Relaxed point defects in W3SeF16 (P1)

Each is one defect in a periodic cell, named by the atoms that it adds and removes. Nearby atoms may have rearranged, and its site needn't be the most stable one. Unless it was free, the lattice is the bulk crystal's, which may come from another functional.

One W vacancy (F80Se5W14), relaxed in r2SCAN+rVV10:
99
Lattice="-8.9087 4.8582 -0.0429 -6.8856 -9.6739 -0.035 -8.7429 -12.0217 12.6816" pbc="T T T"
F -4.078 -1.659 0.125
F -7.384 -8.261 0.171
F -10.134 -6.43 0.35
F -9.011 -1.571 0.264
F -5.158 -6.464 0.436
W -10.756 -4.694 0.437
W -5.785 -4.696 0.444
W -9.702 0.141 0.381
W -4.689 0.063 0.403
Se -14.877 -4.112 0.767
F -15.451 -5.717 0.851
F -12.371 -5.423 1.05
F -7.381 -5.441 1.018
F -11.254 -0.668 1.002
F -6.238 -0.726 1.055
Se -10.511 -8.943 2.199
Se -8.794 1.006 2.214
Se -9.865 -3.859 2.288
Se -4.907 -3.828 2.286
F -6.724 -8.724 2.441
F -12.504 -2.18 3.729
F -9.42 -11.855 3.793
F -13.362 -7.087 3.751
F -8.528 -6.983 3.779
F -7.506 -2.13 3.772
F -12.12 -10.771 4.419
F -16.048 -5.98 4.414
F -11.114 -5.992 4.407
F -6.207 -5.986 4.389
F -10.216 -1.131 4.35
F -14.342 -9.569 5.047
F -13.36 -4.798 4.967
F -9.353 -9.61 5.101
F -8.399 -4.76 5.077
F -3.512 -4.78 5.053
W -13.648 -11.251 5.324
W -12.643 -6.454 5.318
W -7.714 -6.453 5.331
W -11.727 -1.602 5.291
W -8.663 -11.295 5.373
F -12.941 -12.925 5.593
F -16.891 -8.121 5.612
F -7.011 -8.126 5.608
F -11.007 -3.274 5.561
F -11.924 -8.113 5.654
F -15.181 -11.748 6.213
F -14.163 -6.936 6.237
F -13.232 -2.101 6.224
F -10.201 -11.774 6.265
F -9.22 -6.938 6.278
F -17.836 -10.688 6.812
F -12.909 -10.669 6.902
F -7.916 -10.717 6.949
F -6.944 -5.858 6.893
F -11.907 -5.811 6.875
F -16.241 -14.105 7.773
F -11.25 -14.092 7.761
F -15.277 -9.243 7.838
F -14.296 -4.443 7.805
F -10.324 -9.281 7.866
F -18.918 -13.02 8.414
F -13.986 -12.995 8.418
F -17.914 -8.171 8.473
F -13.009 -8.174 8.515
F -8.047 -8.201 8.52
F -16.211 -11.828 9.022
F -11.243 -11.848 9.049
F -12.236 -16.709 9.08
F -15.229 -6.994 9.126
F -10.261 -7.014 9.137
W -20.437 -13.516 9.332
W -15.505 -13.493 9.334
W -10.563 -13.525 9.378
W -14.544 -8.67 9.415
W -9.575 -8.693 9.427
F -19.706 -15.174 9.62
F -14.766 -15.144 9.641
F -18.766 -10.346 9.587
F -13.807 -10.33 9.674
F -8.855 -10.348 9.727
F -12.125 -14.034 10.189
F -21.93 -14.002 10.271
F -17.008 -13.981 10.254
F -16.028 -9.181 10.343
F -11.069 -9.157 10.373
F -19.637 -12.905 10.897
F -14.735 -12.855 10.903
F -15.664 -17.754 10.966
F -9.878 -12.964 10.976
F -13.742 -8.069 10.988
F -17.248 -11.457 11.71
F -12.3 -11.477 11.699
F -13.268 -16.43 11.802
F -18.264 -16.323 11.797
F -16.283 -6.807 11.772
F -20.529 -15.336 12.434
F -15.51 -15.336 12.399
F -19.52 -10.533 12.395
F -14.496 -10.527 12.581
